Relaxed surfaces of SnIn6Mg2 (C2/m)

Miller indices refer to the conventional cell with roughly a = 10.3 Å, b = 4.6 Å, c = 9.8 Å, beta = 108.4°. A slab's termination, or an adsorbate's site, needn't be the most stable one. Unless it was free, the lattice is the bulk crystal's, which may come from another functional.

A (11-2) slab (48 In, 16 Mg and 8 Sn atoms), relaxed in r2SCAN+rVV10:
72
Lattice="11.5212 0 0 -1.0379 11.5037 0 0 0 27.5682" pbc="T T F"
Sn 0.257 0.089 7.512
In 3.168 1.248 7.631
In 8.936 1.475 7.671
Mg 5.996 2.663 8.127
Mg 0.212 3.006 8.198
In 3.105 4.312 8.297
In 8.846 4.547 8.293
In 5.916 5.787 8.525
In 0.232 6.025 8.592
In 3.121 7.451 8.942
In 8.921 7.592 9.007
In 0.353 9.141 9.051
In 6.038 8.93 9.197
Mg 3.231 10.596 9.608
Mg 8.901 10.67 9.76
In 7.082 0.497 10.039
In 1.29 0.719 10.325
Sn 4.066 2.191 10.587
Sn 9.696 2.403 10.626
In 1.23 3.806 10.948
In 6.955 3.824 10.913
Mg 4.125 5.289 11.224
Mg 9.896 5.43 11.26
In 1.26 6.902 11.535
In 7.016 6.928 11.524
In 4.171 8.419 11.848
In 9.987 8.544 11.864
In 1.396 9.971 12.227
In 7.106 10.04 12.358
In 5.28 0.094 12.661
In 10.919 0.168 12.731
Mg 2.322 1.67 13.136
Mg 8.04 1.715 13.106
In 5.242 3.236 13.489
In 10.985 3.248 13.492
Sn 2.351 4.762 13.763
Sn 8.121 4.852 13.806
In -0.512 6.367 14.076
In 5.23 6.379 14.08
Mg 8.151 7.945 14.432
Mg 2.432 7.899 14.462
In -0.447 9.447 14.837
In 5.193 9.521 14.907
In 2.328 11.078 15.211
In 8.038 11.148 15.341
In 0.486 1.07 15.704
In 6.302 1.195 15.72
In 3.457 2.687 16.044
In 9.213 2.713 16.033
Mg 0.577 4.185 16.309
Mg 6.347 4.326 16.344
In 9.243 5.809 16.621
In 3.518 5.791 16.655
Sn 0.777 7.212 16.942
Sn 6.406 7.423 16.982
In 9.182 8.896 17.244
In 3.39 9.118 17.53
Mg 0.534 10.449 17.809
Mg 6.203 10.523 17.96
In 4.435 0.685 18.371
In 10.12 0.474 18.517
In 1.552 2.023 18.561
In 7.351 2.164 18.626
In 10.241 3.59 18.976
In 4.557 3.827 19.043
In 1.627 5.067 19.276
In 7.368 5.302 19.271
Mg 10.261 6.609 19.371
Mg 4.477 6.952 19.441
In 1.537 8.139 19.897
In 7.305 8.367 19.937
Sn 10.216 9.526 20.057

A (51-2) slab (72 In, 24 Mg and 12 Sn atoms), relaxed in r2SCAN+rVV10:
108
Lattice="12.2824 0 0 5.4135 18.6399 0 0 0 25.8268" pbc="T T F"
Sn 12.329 0.223 7.61
In 4.725 4.026 7.924
In 7.15 5.97 7.906
In 7.455 13.507 7.912
In 9.96 15.293 7.926
Mg 2.629 1.878 7.973
Mg 5.346 11.429 7.974
In 12.474 17.414 7.96
In 9.309 0.951 8.143
In 9.582 8.215 8.072
In 11.891 10.264 8.377
In 14.492 12.144 8.498
In 11.772 3.108 8.592
In 1.926 5.003 8.766
Sn 6.682 8.899 8.796
In 4.618 14.406 8.79
Mg 7.046 16.501 8.862
Sn 9.625 18.17 8.965
Mg 4.338 6.978 9.105
Mg 6.32 1.763 9.252
In 8.795 3.867 9.315
Mg 8.847 11.096 9.35
In 11.442 13.127 9.42
In 13.936 15.173 9.467
In 11.174 6.095 9.606
In 13.652 8.059 9.668
In 16.332 17.339 9.854
In 3.734 10.033 10.142
In 1.065 0.911 10.437
In 3.46 2.901 10.75
In 8.622 14.242 10.729
In 5.971 4.851 10.751
Mg 8.223 7.079 10.848
In 6.138 12.222 10.763
Mg 11.153 16.279 10.824
Sn 13.556 18.332 10.884
Sn 10.708 9.029 11.117
Mg 10.368 1.818 11.221
Mg 13.109 11.019 11.262
In 12.77 3.907 11.506
In 15.513 13.146 11.479
In 2.969 5.98 11.732
In 5.653 15.352 11.723
In 8.101 17.295 11.758
In 5.354 8.09 11.875
In 5.072 0.657 11.984
In 7.719 10.026 12.128
In 7.449 2.64 12.205
In 9.799 4.822 12.291
In 10.069 12.031 12.278
In 12.555 14.012 12.291
Mg 12.309 6.905 12.504
Mg 14.943 16.181 12.502
Sn 14.734 8.985 12.928
Sn 17.337 18.332 12.899
Mg 2.067 1.771 13.323
Mg 4.847 11.136 13.325
In 4.577 3.855 13.536
In 7.234 13.304 13.536
In 9.72 15.286 13.549
In 6.927 6.037 13.621
In 12.071 17.291 13.699
In 9.304 8.02 13.843
In 9.022 0.587 13.952
In 11.407 2.697 14.095
In 11.688 10.021 14.069
In 14.136 11.965 14.104
In 1.606 4.769 14.321
In 4.276 14.171 14.348
Mg 4.008 6.858 14.606
Mg 6.681 16.297 14.565
Sn 9.081 18.288 14.71
Sn 6.233 8.985 14.943
Mg 6.153 1.598 14.979
Mg 8.636 11.037 15.003
In 8.405 3.825 15.076
In 10.916 5.776 15.077
In 11.167 13.075 15.097
In 13.651 15.094 15.064
In 13.311 7.766 15.39
In 16.055 17.284 15.685
In 3.458 9.978 15.972
In 0.724 0.618 16.159
In 3.202 2.581 16.221
In 5.853 12.144 16.36
In 8.348 14.19 16.407
In 5.58 4.81 16.511
Mg 10.942 16.221 16.477
Mg 8.056 6.914 16.575
Mg 10.037 1.699 16.722
Sn 10.164 9.147 16.861
Mg 12.743 10.816 16.965
In 15.171 12.91 17.037
Sn 13.107 18.417 17.031
In 12.45 3.674 17.061
In 2.604 5.569 17.235
In 5.297 15.172 17.329
In 7.898 17.053 17.449
In 5.067 7.726 17.683
In 4.794 0.461 17.755
In 7.226 2.707 17.92
In 9.65 4.651 17.902
Mg 11.747 6.799 17.854
In 7.315 9.902 17.867
In 9.829 12.023 17.901
In 12.335 13.81 17.914
Mg 14.443 15.887 17.852
Sn 14.329 8.454 18.217

A (11-1) slab (60 In, 20 Mg and 10 Sn atoms), relaxed in r2SCAN+rVV10:
90
Lattice="9.705 0 0 -0.7887 11.4941 0 0 0 33.9858" pbc="T T F"
Sn 8.501 10.918 7.598
In 5.131 0.808 7.815
In 4.642 6.531 7.822
In 0.256 8.245 8.013
In 0.784 2.446 8.057
In 5.804 9.501 8.249
In 6.174 3.849 8.443
Mg 1.83 5.569 8.822
Mg 1.548 11.302 8.941
Mg 7.43 6.856 9.286
Mg 7.813 1.253 9.476
In 2.964 8.621 9.59
In 3.454 2.845 9.659
In 8.876 4.244 10.016
In 8.435 9.921 10.43
In 5.101 0.048 10.763
In 4.63 5.749 10.772
Sn 0.436 7.356 11.11
Sn 0.857 1.705 11.175
In 5.728 8.64 11.387
In 6.216 3.01 11.565
In 1.917 4.582 11.909
In 1.549 10.38 11.955
In 7.498 5.965 12.391
In 7.907 0.331 12.486
Mg 3.526 1.873 12.834
Mg 3.09 7.605 12.766
Mg 9.018 3.301 13.309
Mg 8.645 8.98 13.361
In 4.671 4.843 13.741
In 4.323 10.566 13.692
In 0.871 0.512 14.237
In 0.453 6.228 14.191
In 5.889 7.831 14.465
In 6.264 2.095 14.582
Sn 1.67 9.251 14.971
Sn 2.04 3.518 15.053
In 7.4 4.979 15.469
In 7.025 10.674 15.462
In 3.565 0.784 15.875
In 3.152 6.55 15.876
In 8.969 2.194 16.351
In 8.59 7.882 16.386
Mg 4.267 9.498 16.741
Mg 4.64 3.792 16.802
Mg 0.391 5.127 17.245
Mg 0.017 10.833 17.183
In 6.182 0.937 17.635
In 5.773 6.744 17.6
In 1.882 2.347 18.111
In 1.506 8.075 18.11
In 7.338 3.951 18.523
In 6.963 9.646 18.517
Sn 2.618 11.107 18.933
Sn 2.988 5.374 19.015
In 8.888 1.036 19.404
In 8.473 6.794 19.521
In 4.575 2.619 19.749
In 4.204 8.397 19.795
In -0.013 9.782 20.245
In 0.334 4.059 20.294
Mg 5.718 5.645 20.625
Mg 5.344 11.324 20.677
Mg 1.92 1.258 21.152
Mg 1.568 7.02 21.22
In 7.245 2.8 21.5
In 6.865 8.661 21.595
In 3.109 4.245 22.031
In 2.741 10.043 22.077
In 8.935 0.121 22.421
In 8.635 5.985 22.598
Sn 4.59 1.426 22.811
Sn 4.221 7.27 22.876
In 0.346 3.083 23.223
In 0.028 8.876 23.213
In 5.928 4.705 23.556
In 5.486 10.381 23.97
In 1.992 0.286 24.327
In 1.694 6.004 24.396
Mg 7.339 1.878 24.51
Mg 6.933 7.769 24.7
Mg 3.11 3.323 25.045
Mg 2.828 9.056 25.163
In 8.189 10.776 25.543
In 8.559 5.124 25.737
In 4.663 0.685 25.929
In 4.402 6.381 25.973
In 0.315 2.323 26.171
In 0.016 8.094 26.164
Sn 5.862 3.707 26.388

A (11-2) slab (24 In, 8 Mg and 4 Sn atoms), relaxed in r2SCAN+rVV10 with the first 14 atoms held:
36
Lattice="5.7606 0 0 -1.0379 11.5037 0 0 0 27.2226" pbc="T T F"
Mg 4.042 5.478 11.2
In 1.186 7.017 11.576
In 4.081 8.585 11.926
In 1.296 10.13 12.335
In 5.228 0.194 12.686
Mg 2.372 1.734 13.062
In 5.258 3.258 13.439
Sn 2.356 4.807 13.784
In -0.546 6.356 14.13
Mg 2.34 7.881 14.507
In -0.516 9.421 14.883
In 2.378 10.988 15.233
In 0.631 1.03 15.642
In 3.526 2.597 15.993
Sn 0.411 0.136 7.443
In 3.247 1.431 7.635
Mg 0.249 3.056 8.112
In 3.108 4.534 8.278
In 0.176 6.07 8.569
In 3.069 7.645 9.005
In 0.245 9.189 9.146
Mg 3.121 10.727 9.72
In 1.271 0.825 10.253
Sn 4.042 2.388 10.571
In 1.22 3.927 10.906
Mg 0.616 4.147 16.31
In 3.488 5.744 16.68
Sn 0.664 7.211 17.014
In 3.411 8.941 17.519
Mg 0.512 10.33 17.918
In 4.51 0.489 18.31
In 1.67 1.971 18.562
In 4.528 3.627 18.97
In 1.61 5.062 19.261
Mg 4.481 6.78 19.473
In 1.586 8.091 19.937

A (10-1) slab (36 In, 12 Mg and 6 Sn atoms), relaxed in r2SCAN+rVV10:
54
Lattice="8.8571 0 0 0 11.6201 0 0 0 27.116" pbc="T T F"
Sn 0.089 0.21 7.673
Mg 2.068 2.431 8.059
Mg 6.885 2.402 8.09
In 4.488 4.429 8.207
In 0.016 4.689 8.258
In 2.301 6.752 8.459
In 6.639 6.789 8.525
In 0.041 8.971 8.821
In 4.46 8.993 8.83
In 2.399 11.206 9.548
In 6.542 11.187 9.481
In 4.465 1.771 10.045
In 0.05 1.863 10.39
In 2.249 4.198 10.563
In 6.683 4.192 10.617
Mg 4.457 6.388 10.934
Mg 0.034 6.398 10.994
Sn 2.224 8.572 11.206
Sn 6.697 8.578 11.268
Mg 4.483 10.645 11.945
Mg 8.852 10.673 11.861
In 2.247 1.253 12.448
In 6.636 1.283 12.383
In 4.422 3.493 12.829
In 0.023 3.646 13.036
In 2.246 5.788 13.33
In 6.608 5.771 13.364
In 4.464 7.914 13.752
In 8.825 7.897 13.786
In 2.191 10.038 14.08
In 6.65 10.192 14.287
In 4.435 0.781 14.733
In 8.825 0.812 14.668
Mg 6.588 3.04 15.171
Mg 2.219 3.011 15.255
Sn 4.375 5.107 15.848
Sn 8.847 5.113 15.91
Mg 2.18 7.287 16.122
Mg 6.614 7.297 16.182
In 4.388 9.493 16.499
In 8.822 9.487 16.553
In 2.165 0.202 16.726
In 6.606 0.294 17.071
In 4.529 2.498 17.635
In 8.672 2.478 17.568
In 2.173 4.714 18.295
In 6.612 4.692 18.286
In 4.432 6.896 18.591
In 8.77 6.933 18.657
In 2.199 8.996 18.858
In 6.583 9.255 18.909
Mg 4.186 11.283 19.026
Mg 0.146 11.253 19.057
Sn 2.125 1.855 19.443
